Relaxed structures from a DFT study of Si(nPr)(OMe)3 adsorbed on amorphous Si3N4 with 4.3 NH2 and 4.3 NH per nm²

They can include metastable forms and reference structures, such as a clean host or a free molecule. Learned potentials proposed many of the starting structures, and made any amorphous part.

A slab (C6H72N92O3Si63), relaxed in r2SCAN+rVV10 with the first 78 atoms held:
236
Lattice="14.8504 0 0 -0.2059 15.6823 0 0 0 33" pbc="T T F"
H 13.02 4.703 5
H 5.492 12.544 5
H 11.577 2.737 5.169
H 2.224 5.796 5.18
H 4.048 10.578 5.169
H 9.546 13.637 5.18
H 4.895 0.087 5.398
H 6.408 2.757 5.417
H 12.217 7.928 5.398
H 13.73 10.598 5.417
H 0.223 4.558 5.589
H 7.545 12.399 5.589
H 4.157 3.87 5.727
H 11.479 11.711 5.727
H 0.017 7.137 5.786
H 7.34 14.978 5.786
Si 12.192 3.86 5.898
Si 4.664 11.701 5.898
H 9.923 7.277 6.009
H 2.395 15.118 6.009
H 13.265 0.943 6.179
H 5.737 8.784 6.179
N 12.342 7.451 6.282
N 4.814 15.292 6.282
H 1.965 1.413 6.474
N 8.97 2.868 6.483
N 0.587 4.529 6.536
Si 2.178 5.07 6.478
H 9.287 9.254 6.474
N 1.441 10.709 6.483
N 7.909 12.37 6.536
Si 9.501 12.911 6.478
N 3.631 4.099 6.553
H 8.647 6.42 6.608
H 5.314 6.986 6.606
N 10.953 11.94 6.553
H 1.118 14.262 6.608
H 12.636 14.827 6.606
Si 7.124 2.7 6.714
N 10.98 4.927 6.706
Si 14.446 10.541 6.714
N 3.452 12.768 6.706
N 5.484 6.014 6.828
N 12.807 13.855 6.828
Si 10.975 6.671 6.867
Si 13.918 7.426 6.882
Si 3.447 14.512 6.867
Si 6.389 15.267 6.882
N 8.33 5.551 7.019
N 0.802 13.392 7.019
N 13.073 3.293 7.276
N 5.545 11.134 7.276
N 2.119 1.667 7.433
Si 9.514 4.366 7.401
N 9.441 9.508 7.433
Si 1.986 12.207 7.401
N 6.909 1.189 7.522
Si 13.011 1.568 7.501
N 14.232 9.03 7.522
Si 5.483 9.409 7.501
Si 4.238 5.205 7.707
Si 11.56 13.046 7.707
Si 14.318 4.451 7.774
Si 6.811 5.541 7.783
N 2.79 6.118 7.84
Si 6.79 12.292 7.774
Si 14.133 13.382 7.783
N 10.112 13.959 7.84
Si 9.845 1.893 7.914
N 6.641 3.792 7.904
Si 2.317 9.735 7.914
N 13.963 11.633 7.904
N 11.346 1.037 7.985
N 3.818 8.878 7.985
N 14.023 6.166 8.137
N 6.495 14.007 8.137
N 10.729 7.092 8.543
N 3.201 14.934 8.543
Si 3.136 1.025 8.634
N 14.386 1.167 8.559
Si 0.957 2.192 8.61
Si 10.459 8.866 8.629
N 6.859 9.006 8.561
Si 8.283 10.032 8.617
N 9.867 3.391 8.785
Si 2.901 7.546 8.837
N 2.333 11.232 8.788
Si 10.225 15.387 8.837
N 9.027 0.705 8.882
N 1.499 8.551 8.891
N 4.606 1.704 9.037
Si 5.554 3.097 9.04
N 0.448 3.79 8.994
N 11.944 9.523 9.001
Si 12.864 10.935 9.04
N 7.768 11.63 8.998
Si 7.384 1.087 9.219
Si 14.703 8.926 9.217
N 4.678 4.53 9.347
N 6.418 6.382 9.316
N 12.001 12.375 9.343
N 13.743 14.227 9.316
N 2.133 1.858 9.808
Si 13.792 6.344 9.822
N 9.467 9.702 9.809
Si 6.272 14.186 9.822
Si 14.518 0.03 9.896
Si 6.984 7.868 9.899
N 6.795 2.485 10.087
Si 11.011 6.254 10.104
N 14.114 10.325 10.093
Si 3.498 14.102 10.105
N 6.356 0.111 10.246
N 12.504 5.325 10.27
N 13.677 7.953 10.257
N 4.982 13.167 10.271
Si 10.18 3.407 10.449
Si 2.656 11.258 10.45
Si 5.725 5.361 10.512
N 3.512 7.369 10.457
Si 13.044 13.21 10.51
N 10.845 15.211 10.456
Si 4.94 1.021 10.634
Si 0.708 4.342 10.613
N 0.392 5.977 10.59
N 8.421 7.296 10.621
Si 12.241 8.848 10.617
Si 8.025 12.182 10.622
N 7.716 13.817 10.592
N 0.903 15.149 10.614
N 11.714 2.663 10.841
N 9.946 5.085 10.768
N 4.181 10.5 10.829
N 2.427 12.936 10.758
N 11.068 7.666 11.145
Si 2.697 2.66 11.243
N 2.316 4.326 11.222
N 9.629 12.167 11.242
N 3.556 15.512 11.155
N 13.698 0.748 11.266
Si 11.941 0.947 11.276
N 6.16 8.588 11.265
Si 4.408 8.784 11.274
Si 10.008 10.499 11.264
Si 12.738 3.986 11.399
N 7.152 4.73 11.38
Si 8.505 5.767 11.437
Si 5.204 11.822 11.394
N 14.486 12.594 11.375
Si 0.992 13.622 11.427
N 9.085 2.602 11.48
Si 3.11 5.92 11.539
H 0.514 6.47 11.466
N 1.557 10.496 11.518
Si -0.082 10.91 11.54
Si 10.426 13.764 11.537
H 7.86 14.309 11.469
N 4.352 2.334 11.647
Si 7.448 3.041 11.562
N 14.407 3.469 11.58
N 11.658 10.172 11.587
N 6.868 11.31 11.586
Si 2.145 0.111 11.842
Si 9.456 7.948 11.846
N 4.76 5.678 11.897
N 12.077 13.501 11.899
Si 14.7 1.886 12.217
Si 7.16 9.724 12.225
H 1.972 9.905 12.231
N 1.632 1.704 12.322
H 9.522 2.127 12.262
N 8.935 9.538 12.317
H 12.118 10.439 12.451
H 4.423 2.14 12.645
H 5.088 5.174 12.709
H 12.404 13.005 12.716
N 9.458 14.328 12.827
N 11.352 0.91 12.915
N 2.17 6.435 12.874
N 8.983 6.634 12.884
N 3.793 8.754 12.902
N 1.465 14.479 12.879
N 12.32 4.593 12.956
N 14.066 10.343 13.029
N 4.757 12.411 12.953
H 3.837 12.821 13.045
N 6.984 2.409 13.082
H 11.416 5.033 13.05
H 2.124 7.393 13.183
H 14.14 9.35 13.218
H 9.517 15.272 13.176
H 7.373 1.513 13.335
H 1.521 5.808 13.319
H 11.613 0.064 13.412
H 11.766 1.682 13.428
H 4.021 7.901 13.403
H 4.216 9.514 13.427
H 8.953 13.684 13.411
H 6.096 2.538 13.536
H 2.034 14.138 13.64
H 12.523 4 13.749
H 9.516 6.257 13.653
H 4.96 11.799 13.732
N 14.044 1.841 13.823
N 6.503 9.67 13.829
H 14.391 10.845 13.845
H 5.602 14.977 13.906
H 13.932 0.906 14.195
H 6.398 8.726 14.182
H 7.076 12.878 14.308
H 2.595 2.932 14.442
H 14.583 2.383 14.487
H 7.077 10.183 14.489
O 4.386 1.92 14.661
H 4.034 3.945 14.699
H 6.833 0.169 15.044
C 3.535 3.019 14.993
C 5.725 15.231 14.966
H 1.442 0.735 15.126
C 7.153 13.163 15.362
H 8.057 13.764 15.498
O 2.947 15.3 15.47
Si 4.492 0.538 15.56
H 5.028 13.318 15.671
C 5.917 13.945 15.784
C 1.866 0.071 15.883
H 7.273 12.253 15.957
H 1.01 14.884 15.979
H 3.335 3.053 16.067
H 1.923 0.582 16.849
H 5.898 2.62 16.876
H 5.982 14.189 16.85
O 4.616 0.989 17.133
C 5.68 1.813 17.584
H 6.591 1.224 17.729
H 5.394 2.253 18.539

A slab (C6H72N92O3Si63), relaxed in r2SCAN+rVV10 with the first 78 atoms held:
236
Lattice="14.8504 0 0 -0.2059 15.6823 0 0 0 33" pbc="T T F"
H 13.02 4.703 5
H 5.492 12.544 5
H 11.577 2.737 5.169
H 2.224 5.796 5.18
H 4.048 10.578 5.169
H 9.546 13.637 5.18
H 4.895 0.087 5.398
H 6.408 2.757 5.417
H 12.217 7.928 5.398
H 13.73 10.598 5.417
H 0.223 4.558 5.589
H 7.545 12.399 5.589
H 4.157 3.87 5.727
H 11.479 11.711 5.727
H 0.017 7.137 5.786
H 7.34 14.978 5.786
Si 12.192 3.86 5.898
Si 4.664 11.701 5.898
H 9.923 7.277 6.009
H 2.395 15.118 6.009
H 13.265 0.943 6.179
H 5.737 8.784 6.179
N 12.342 7.451 6.282
N 4.814 15.292 6.282
H 1.965 1.413 6.474
N 8.97 2.868 6.483
N 0.587 4.529 6.536
Si 2.178 5.07 6.478
H 9.287 9.254 6.474
N 1.441 10.709 6.483
N 7.909 12.37 6.536
Si 9.501 12.911 6.478
N 3.631 4.099 6.553
H 8.647 6.42 6.608
H 5.314 6.986 6.606
N 10.953 11.94 6.553
H 1.118 14.262 6.608
H 12.636 14.827 6.606
Si 7.124 2.7 6.714
N 10.98 4.927 6.706
Si 14.446 10.541 6.714
N 3.452 12.768 6.706
N 5.484 6.014 6.828
N 12.807 13.855 6.828
Si 10.975 6.671 6.867
Si 13.918 7.426 6.882
Si 3.447 14.512 6.867
Si 6.389 15.267 6.882
N 8.33 5.551 7.019
N 0.802 13.392 7.019
N 13.073 3.293 7.276
N 5.545 11.134 7.276
N 2.119 1.667 7.433
Si 9.514 4.366 7.401
N 9.441 9.508 7.433
Si 1.986 12.207 7.401
N 6.909 1.189 7.522
Si 13.011 1.568 7.501
N 14.232 9.03 7.522
Si 5.483 9.409 7.501
Si 4.238 5.205 7.707
Si 11.56 13.046 7.707
Si 14.318 4.451 7.774
Si 6.811 5.541 7.783
N 2.79 6.118 7.84
Si 6.79 12.292 7.774
Si 14.133 13.382 7.783
N 10.112 13.959 7.84
Si 9.845 1.893 7.914
N 6.641 3.792 7.904
Si 2.317 9.735 7.914
N 13.963 11.633 7.904
N 11.346 1.037 7.985
N 3.818 8.878 7.985
N 14.023 6.166 8.137
N 6.495 14.007 8.137
N 10.729 7.092 8.543
N 3.201 14.934 8.543
Si 3.138 1.026 8.628
N 14.387 1.164 8.559
Si 0.96 2.191 8.617
Si 10.463 8.868 8.631
N 6.859 9.01 8.561
Si 8.283 10.035 8.613
N 9.86 3.391 8.789
Si 2.902 7.546 8.838
N 2.337 11.232 8.787
Si 10.224 15.387 8.835
N 9.027 0.709 8.89
N 1.5 8.549 8.886
N 4.623 1.683 8.998
Si 5.542 3.096 9.04
N 0.446 3.788 8.998
N 11.942 9.532 9.016
Si 12.871 10.939 9.043
N 7.769 11.632 8.997
Si 7.382 1.085 9.216
Si 14.707 8.93 9.217
N 4.679 4.535 9.344
N 6.422 6.387 9.316
N 11.998 12.374 9.345
N 13.741 14.22 9.32
N 2.146 1.862 9.809
Si 13.801 6.344 9.823
N 9.465 9.707 9.807
Si 6.262 14.185 9.82
Si 14.51 0.027 9.896
Si 6.986 7.874 9.897
N 6.79 2.484 10.094
Si 11.028 6.263 10.105
N 14.123 10.331 10.087
Si 3.486 14.095 10.1
N 13.684 7.954 10.249
N 6.357 0.113 10.255
N 12.511 5.325 10.273
N 4.975 13.165 10.269
Si 10.186 3.419 10.45
Si 5.722 5.37 10.51
N 3.517 7.369 10.46
Si 2.649 11.247 10.451
Si 13.039 13.205 10.519
N 10.837 15.213 10.452
Si 4.923 1.01 10.614
Si 0.702 4.335 10.624
N 0.394 5.971 10.595
N 8.428 7.313 10.618
Si 12.264 8.861 10.627
Si 8.023 12.183 10.618
N 7.71 13.819 10.589
N 0.894 15.144 10.617
N 11.71 2.663 10.832
N 9.957 5.098 10.761
N 4.18 10.503 10.842
N 2.419 12.927 10.761
N 11.082 7.677 11.147
N 3.545 15.509 11.139
N 2.307 4.326 11.24
N 9.626 12.174 11.235
N 13.686 0.744 11.261
Si 11.937 0.945 11.27
Si 2.688 2.659 11.264
N 6.163 8.589 11.267
Si 4.409 8.786 11.279
Si 10.013 10.509 11.252
Si 12.74 3.98 11.401
N 7.167 4.755 11.376
Si 8.521 5.786 11.426
Si 5.206 11.825 11.4
N 14.476 12.584 11.391
Si 0.983 13.617 11.428
N 9.086 2.656 11.518
Si 7.447 3.071 11.539
Si 3.103 5.919 11.541
H 0.522 6.464 11.472
N 1.552 10.456 11.501
Si 10.426 13.767 11.535
H 7.832 14.325 11.456
N 4.337 2.332 11.585
N 14.401 3.457 11.587
N 11.669 10.198 11.586
Si -0.084 10.894 11.559
N 6.872 11.308 11.582
Si 2.141 0.115 11.836
Si 9.47 7.961 11.838
N 4.755 5.659 11.898
N 12.07 13.508 11.901
Si 14.69 1.87 12.233
H 9.5 2.066 12.231
Si 7.169 9.725 12.223
H 1.988 9.927 12.248
N 1.618 1.698 12.318
N 8.95 9.549 12.319
H 4.799 2.603 12.447
H 12.011 10.3 12.531
H 5.085 5.177 12.721
H 12.374 13.03 12.74
N 11.331 0.908 12.902
N 2.154 6.463 12.854
N 9 6.645 12.881
N 3.806 8.758 12.913
N 9.491 14.3 12.872
N 1.479 14.479 12.873
N 6.745 2.506 13.029
N 12.316 4.566 12.964
N 14.141 10.277 13.034
N 4.789 12.43 12.959
H 11.396 4.961 13.087
H 3.876 12.85 13.061
H 9.442 15.275 13.127
H 6.815 1.513 13.219
H 2.153 7.415 13.182
H 8.76 13.721 13.252
H 11.606 0.07 13.405
H 11.729 1.69 13.414
H 1.576 5.824 13.374
H 4.041 7.91 13.417
H 4.225 9.526 13.431
H 14.585 9.49 13.482
H 9.574 6.265 13.619
H 2.044 14.103 13.62
H 12.583 3.989 13.75
H 13.684 10.882 13.703
H 5.004 11.835 13.748
N 14.046 1.778 13.838
H 7.065 3.01 13.846
N 6.523 9.66 13.831
H 13.83 0.839 14.155
H 6.397 8.713 14.169
H 1.961 11.575 14.239
H 10.267 11.992 14.253
H 0.021 13.165 14.378
H 14.657 2.204 14.525
H 7.112 10.146 14.498
H 11.001 10.428 14.664
O 12.263 12.048 14.796
C 10.957 11.485 14.932
C 2.025 11.639 15.329
H 10.405 14.698 15.295
C -0.076 13.059 15.465
H 2.653 12.498 15.582
O 12.461 14.661 15.603
H 2.533 10.739 15.683
H 0.039 10.903 15.676
Si 12.97 13.116 15.82
C 0.634 11.783 15.937
H 0.418 13.947 15.875
H 11.34 0.496 15.953
H 10.597 11.571 15.96
C 11.155 15.089 15.987
H 0.703 11.782 17.03
H 10.914 14.76 17.002
O 12.528 12.617 17.319
H 12.964 14.383 18.349
C 12.954 13.297 18.488
H 13.959 12.974 18.778
H 12.265 13.056 19.298

A slab (C6H72N92O3Si63), relaxed in r2SCAN+rVV10 with the first 78 atoms held:
236
Lattice="14.8504 0 0 -0.2059 15.6823 0 0 0 33" pbc="T T F"
H 13.02 4.703 5
H 5.492 12.544 5
H 11.577 2.737 5.169
H 2.224 5.796 5.18
H 4.048 10.578 5.169
H 9.546 13.637 5.18
H 4.895 0.087 5.398
H 6.408 2.757 5.417
H 12.217 7.928 5.398
H 13.73 10.598 5.417
H 0.223 4.558 5.589
H 7.545 12.399 5.589
H 4.157 3.87 5.727
H 11.479 11.711 5.727
H 0.017 7.137 5.786
H 7.34 14.978 5.786
Si 12.192 3.86 5.898
Si 4.664 11.701 5.898
H 9.923 7.277 6.009
H 2.395 15.118 6.009
H 13.265 0.943 6.179
H 5.737 8.784 6.179
N 12.342 7.451 6.282
N 4.814 15.292 6.282
H 1.965 1.413 6.474
N 8.97 2.868 6.483
N 0.587 4.529 6.536
Si 2.178 5.07 6.478
H 9.287 9.254 6.474
N 1.441 10.709 6.483
N 7.909 12.37 6.536
Si 9.501 12.911 6.478
N 3.631 4.099 6.553
H 8.647 6.42 6.608
H 5.314 6.986 6.606
N 10.953 11.94 6.553
H 1.118 14.262 6.608
H 12.636 14.827 6.606
Si 7.124 2.7 6.714
N 10.98 4.927 6.706
Si 14.446 10.541 6.714
N 3.452 12.768 6.706
N 5.484 6.014 6.828
N 12.807 13.855 6.828
Si 10.975 6.671 6.867
Si 13.918 7.426 6.882
Si 3.447 14.512 6.867
Si 6.389 15.267 6.882
N 8.33 5.551 7.019
N 0.802 13.392 7.019
N 13.073 3.293 7.276
N 5.545 11.134 7.276
N 2.119 1.667 7.433
Si 9.514 4.366 7.401
N 9.441 9.508 7.433
Si 1.986 12.207 7.401
N 6.909 1.189 7.522
Si 13.011 1.568 7.501
N 14.232 9.03 7.522
Si 5.483 9.409 7.501
Si 4.238 5.205 7.707
Si 11.56 13.046 7.707
Si 14.318 4.451 7.774
Si 6.811 5.541 7.783
N 2.79 6.118 7.84
Si 6.79 12.292 7.774
Si 14.133 13.382 7.783
N 10.112 13.959 7.84
Si 9.845 1.893 7.914
N 6.641 3.792 7.904
Si 2.317 9.735 7.914
N 13.963 11.633 7.904
N 11.346 1.037 7.985
N 3.818 8.878 7.985
N 14.023 6.166 8.137
N 6.495 14.007 8.137
N 10.729 7.092 8.543
N 3.201 14.934 8.543
Si 3.139 1.027 8.628
N 14.388 1.169 8.56
Si 0.963 2.194 8.615
Si 10.462 8.867 8.627
N 6.859 9.01 8.56
Si 8.285 10.035 8.616
N 9.86 3.391 8.787
Si 2.901 7.545 8.838
N 2.333 11.232 8.788
Si 10.224 15.387 8.838
N 9.028 0.709 8.89
N 1.499 8.551 8.891
N 4.624 1.684 8.999
Si 5.543 3.096 9.04
N 0.45 3.792 8.995
N 11.947 9.525 8.995
Si 12.863 10.938 9.038
N 7.771 11.632 8.996
Si 7.383 1.085 9.217
Si 14.704 8.926 9.217
N 4.678 4.534 9.344
N 6.416 6.386 9.315
N 11.999 12.376 9.344
N 13.741 14.229 9.315
N 2.149 1.868 9.807
Si 13.799 6.342 9.824
N 9.473 9.709 9.807
Si 6.27 14.185 9.823
Si 14.515 0.033 9.896
Si 6.981 7.873 9.895
N 6.792 2.485 10.095
Si 11.024 6.258 10.099
N 14.104 10.323 10.1
Si 3.494 14.101 10.1
N 6.358 0.113 10.253
N 12.509 5.325 10.275
N 13.681 7.952 10.255
N 4.979 13.166 10.268
Si 10.185 3.417 10.449
Si 5.721 5.369 10.512
N 3.515 7.37 10.459
Si 2.656 11.258 10.45
Si 13.041 13.214 10.51
N 10.842 15.21 10.457
Si 4.927 1.013 10.615
Si 0.705 4.339 10.619
N 0.393 5.973 10.593
N 8.422 7.309 10.611
Si 12.252 8.858 10.611
Si 8.026 12.183 10.62
N 7.715 13.817 10.591
N 0.9 15.153 10.614
N 11.712 2.66 10.823
N 9.954 5.095 10.757
N 4.181 10.505 10.837
N 2.424 12.936 10.759
N 11.075 7.675 11.133
N 3.548 15.513 11.142
N 2.309 4.33 11.239
N 9.63 12.172 11.243
N 13.69 0.743 11.265
Si 11.94 0.948 11.271
Si 2.694 2.664 11.261
N 6.159 8.587 11.264
Si 4.408 8.789 11.276
Si 10.012 10.506 11.262
Si 12.739 3.976 11.397
N 7.165 4.756 11.38
Si 8.523 5.786 11.428
Si 5.209 11.828 11.4
N 14.485 12.599 11.372
Si 0.991 13.628 11.424
N 9.086 2.652 11.515
Si 7.448 3.071 11.542
Si 3.102 5.924 11.54
H 0.539 6.46 11.472
N 1.554 10.489 11.512
Si -0.08 10.918 11.539
Si 10.422 13.769 11.541
H 7.856 14.299 11.474
N 4.343 2.338 11.583
N 14.403 3.457 11.574
N 11.656 10.168 11.593
N 6.87 11.307 11.579
Si 2.145 0.119 11.84
Si 9.463 7.96 11.828
N 4.753 5.663 11.9
N 12.073 13.5 11.9
Si 14.698 1.878 12.224
H 9.5 2.071 12.236
Si 7.161 9.725 12.221
H 1.968 9.913 12.236
N 1.625 1.703 12.316
N 8.936 9.543 12.309
H 12.15 10.488 12.419
H 4.799 2.594 12.452
H 5.082 5.173 12.719
H 12.406 13.022 12.725
N 2.125 6.481 12.83
N 9.444 14.34 12.821
N 11.34 0.932 12.907
N 9.018 6.642 12.876
N 3.809 8.759 12.911
N 1.467 14.484 12.878
N 6.75 2.506 13.033
N 12.327 4.538 12.964
N 14.07 10.371 13.036
N 4.785 12.426 12.956
H 11.458 5.02 13.137
H 3.877 12.855 13.066
H 6.853 1.518 13.238
H 2.199 7.416 13.199
H 9.52 15.281 13.173
H 14.206 9.395 13.271
H 11.605 0.102 13.426
H 11.729 1.724 13.41
H 1.652 5.821 13.425
H 4.078 7.92 13.414
H 4.218 9.537 13.421
H 8.989 13.688 13.44
H 9.663 6.279 13.565
H 2.025 14.107 13.63
H 12.184 8.195 13.693
N 14.062 1.808 13.834
H 7.048 3.031 13.845
H 12.619 3.989 13.76
N 6.511 9.671 13.827
H 14.333 10.93 13.837
H 5.025 11.854 13.753
H 13.119 6.712 13.946
H 13.904 0.861 14.158
H 6.398 8.732 14.19
H 9.194 11.398 14.323
C 12.509 7.468 14.442
H 14.675 2.258 14.503
H 7.073 10.19 14.493
H 11.235 10.028 14.653
H 9.042 8.874 14.926
O 11.379 6.81 15.014
H 10.487 12.38 15.02
H 13.093 7.984 15.213
C 9.818 11.536 15.211
H 8.275 5.378 15.297
H 9.921 4.722 15.451
C 10.595 10.259 15.511
C 9.675 9.067 15.801
C 9.081 5.155 16.003
H 9.171 11.807 16.05
Si 10.517 7.483 16.245
H 11.265 10.423 16.361
H 8.997 9.317 16.628
H 8.725 4.425 16.732
O 9.467 6.324 16.702
H 12.972 6.347 17.439
O 11.51 7.831 17.497
C 12.278 6.825 18.139
H 11.632 6.056 18.571
H 12.852 7.293 18.938

A slab (C6H72N92O3Si63), relaxed in r2SCAN+rVV10 with the first 78 atoms held:
236
Lattice="14.8504 0 0 -0.2059 15.6823 0 0 0 33" pbc="T T F"
H 13.02 4.703 5
H 5.492 12.544 5
H 11.577 2.737 5.169
H 2.224 5.796 5.18
H 4.048 10.578 5.169
H 9.546 13.637 5.18
H 4.895 0.087 5.398
H 6.408 2.757 5.417
H 12.217 7.928 5.398
H 13.73 10.598 5.417
H 0.223 4.558 5.589
H 7.545 12.399 5.589
H 4.157 3.87 5.727
H 11.479 11.711 5.727
H 0.017 7.137 5.786
H 7.34 14.978 5.786
Si 12.192 3.86 5.898
Si 4.664 11.701 5.898
H 9.923 7.277 6.009
H 2.395 15.118 6.009
H 13.265 0.943 6.179
H 5.737 8.784 6.179
N 12.342 7.451 6.282
N 4.814 15.292 6.282
H 1.965 1.413 6.474
N 8.97 2.868 6.483
N 0.587 4.529 6.536
Si 2.178 5.07 6.478
H 9.287 9.254 6.474
N 1.441 10.709 6.483
N 7.909 12.37 6.536
Si 9.501 12.911 6.478
N 3.631 4.099 6.553
H 8.647 6.42 6.608
H 5.314 6.986 6.606
N 10.953 11.94 6.553
H 1.118 14.262 6.608
H 12.636 14.827 6.606
Si 7.124 2.7 6.714
N 10.98 4.927 6.706
Si 14.446 10.541 6.714
N 3.452 12.768 6.706
N 5.484 6.014 6.828
N 12.807 13.855 6.828
Si 10.975 6.671 6.867
Si 13.918 7.426 6.882
Si 3.447 14.512 6.867
Si 6.389 15.267 6.882
N 8.33 5.551 7.019
N 0.802 13.392 7.019
N 13.073 3.293 7.276
N 5.545 11.134 7.276
N 2.119 1.667 7.433
Si 9.514 4.366 7.401
N 9.441 9.508 7.433
Si 1.986 12.207 7.401
N 6.909 1.189 7.522
Si 13.011 1.568 7.501
N 14.232 9.03 7.522
Si 5.483 9.409 7.501
Si 4.238 5.205 7.707
Si 11.56 13.046 7.707
Si 14.318 4.451 7.774
Si 6.811 5.541 7.783
N 2.79 6.118 7.84
Si 6.79 12.292 7.774
Si 14.133 13.382 7.783
N 10.112 13.959 7.84
Si 9.845 1.893 7.914
N 6.641 3.792 7.904
Si 2.317 9.735 7.914
N 13.963 11.633 7.904
N 11.346 1.037 7.985
N 3.818 8.878 7.985
N 14.023 6.166 8.137
N 6.495 14.007 8.137
N 10.729 7.092 8.543
N 3.201 14.934 8.543
Si 3.137 1.026 8.628
N 14.387 1.166 8.561
Si 0.96 2.191 8.617
Si 10.46 8.867 8.634
N 6.859 9.007 8.559
Si 8.281 10.034 8.611
N 9.862 3.392 8.789
Si 2.901 7.545 8.837
N 2.337 11.233 8.787
Si 10.225 15.387 8.837
N 9.027 0.709 8.891
N 1.499 8.549 8.886
N 4.621 1.683 9.002
Si 5.543 3.095 9.04
N 0.446 3.79 8.998
N 11.932 9.541 9.034
Si 12.873 10.937 9.038
N 7.767 11.631 8.996
Si 7.381 1.085 9.217
Si 14.704 8.925 9.217
N 4.68 4.535 9.344
N 6.427 6.384 9.317
N 11.997 12.37 9.341
N 13.733 14.226 9.317
N 2.144 1.859 9.809
Si 13.799 6.343 9.821
N 9.46 9.704 9.804
Si 6.262 14.185 9.821
Si 14.508 0.028 9.898
Si 6.989 7.872 9.898
N 6.793 2.485 10.094
Si 11.027 6.267 10.109
N 14.112 10.322 10.086
Si 3.482 14.096 10.102
N 13.678 7.949 10.242
N 6.354 0.112 10.256
N 12.51 5.326 10.273
N 4.973 13.167 10.27
Si 10.186 3.421 10.452
Si 5.725 5.368 10.511
N 3.515 7.366 10.458
Si 2.649 11.252 10.452
Si 13.037 13.203 10.512
N 10.839 15.214 10.458
Si 4.918 1.007 10.618
Si 0.705 4.339 10.621
N 0.396 5.976 10.594
N 8.429 7.312 10.626
Si 12.268 8.867 10.639
Si 8.023 12.182 10.617
N 7.71 13.818 10.59
N 0.888 15.139 10.621
N 11.711 2.666 10.839
N 9.957 5.099 10.764
N 4.181 10.504 10.838
N 2.415 12.93 10.764
N 3.538 15.506 11.145
N 2.309 4.322 11.238
N 11.084 7.678 11.158
Si 10.014 10.504 11.243
N 9.629 12.169 11.227
N 13.685 0.749 11.264
Si 11.935 0.947 11.275
Si 2.687 2.655 11.264
N 6.159 8.588 11.262
Si 4.406 8.786 11.274
Si 12.739 3.986 11.401
N 7.168 4.754 11.38
Si 8.522 5.786 11.432
Si 5.204 11.826 11.399
N 14.472 12.571 11.368
Si 0.972 13.608 11.429
N 9.087 2.655 11.518
Si 7.448 3.07 11.541
Si 3.104 5.916 11.541
H 0.507 6.471 11.47
N 1.555 10.468 11.504
Si 10.427 13.763 11.535
H 7.833 14.312 11.465
N 4.336 2.329 11.588
N 14.401 3.466 11.586
N 11.674 10.191 11.631
Si -0.088 10.879 11.556
N 6.87 11.312 11.583
Si 2.132 0.105 11.845
N 4.756 5.658 11.895
Si 9.469 7.962 11.851
N 12.072 13.506 11.902
Si 14.691 1.879 12.223
H 9.503 2.066 12.231
Si 7.163 9.725 12.217
H 1.992 9.891 12.214
N 1.614 1.694 12.318
N 8.94 9.552 12.307
H 4.799 2.602 12.449
H 11.794 10.052 12.631
H 5.089 5.189 12.725
H 12.333 12.896 12.667
N 11.323 0.914 12.906
N 2.174 6.442 12.877
N 8.998 6.644 12.888
N 3.787 8.759 12.901
N 9.483 14.292 12.863
N 1.452 14.47 12.884
N 6.746 2.501 13.029
N 12.316 4.584 12.964
N 14.197 10.178 13.019
N 4.786 12.43 12.959
H 11.389 4.974 13.067
H 3.874 12.854 13.057
H 6.823 1.508 13.22
H 2.094 7.407 13.154
H 9.431 15.254 13.16
H 1.528 5.815 13.325
H 8.829 13.671 13.307
H 11.546 0.056 13.4
H 11.748 1.671 13.433
H 3.985 7.901 13.404
H 4.224 9.51 13.428
H 9.565 6.271 13.635
H 0.065 9.787 13.61
H 13.52 10.672 13.587
H 2.01 14.088 13.633
H 12.55 3.986 13.746
H 4.997 11.831 13.746
N 14.042 1.808 13.831
H 7.06 3.008 13.846
N 6.499 9.658 13.817
H 12.573 7.835 13.859
H 13.905 0.857 14.153
H 6.389 8.711 14.16
H 9.138 11.11 14.331
H 14.643 2.272 14.502
H 7.056 10.169 14.491
O 11.279 9.203 14.688
O 12.198 11.672 14.701
H 13.669 13.095 14.678
C 12.267 8.187 14.845
H 7.308 12.853 14.767
H 12.064 13.693 15.149
C 12.768 12.861 15.248
H 11.835 7.35 15.399
H 13.146 8.553 15.382
C 9.42 11.156 15.391
Si 11.188 10.63 15.468
H 9.701 13.292 15.472
C 7.617 12.884 15.816
H 8.817 10.381 15.885
C 9.093 12.533 15.974
H 7.391 13.881 16.201
H 13.025 12.722 16.3
H 6.988 12.17 16.355
O 11.769 10.538 16.998
H 9.37 12.571 17.033
H 11.009 8.722 17.684
C 11.124 9.765 17.997
H 10.135 10.169 18.236
H 11.738 9.792 18.897

The free adsorbate (C6H16O3Si), relaxed in r2SCAN+rVV10:
26
C6H16O3Si
Si -0.335 0.382 -0.28
C 2.402 -2.819 -0.482
C 1.222 -1.972 -0.023
C 1.085 -0.668 -0.816
H 2.483 -3.743 0.094
H 2.301 -3.088 -1.536
H 3.341 -2.271 -0.372
H 0.297 -2.55 -0.116
H 1.327 -1.744 1.043
H 2.007 -0.079 -0.737
H 0.969 -0.887 -1.883
C 0.707 1.504 1.919
O -0.322 0.73 1.326
H 1.643 0.939 1.972
H 0.4 1.762 2.932
H 0.888 2.427 1.358
C -1.255 2.761 -1.08
O -0.242 1.771 -1.142
H -2.155 2.43 -1.608
H -1.523 3.001 -0.045
H -0.881 3.665 -1.561
C -2.918 -0.3 0.244
O -1.732 -0.416 -0.525
H -3.554 -1.155 0.015
H -2.696 -0.292 1.313
H -3.461 0.615 -0.011
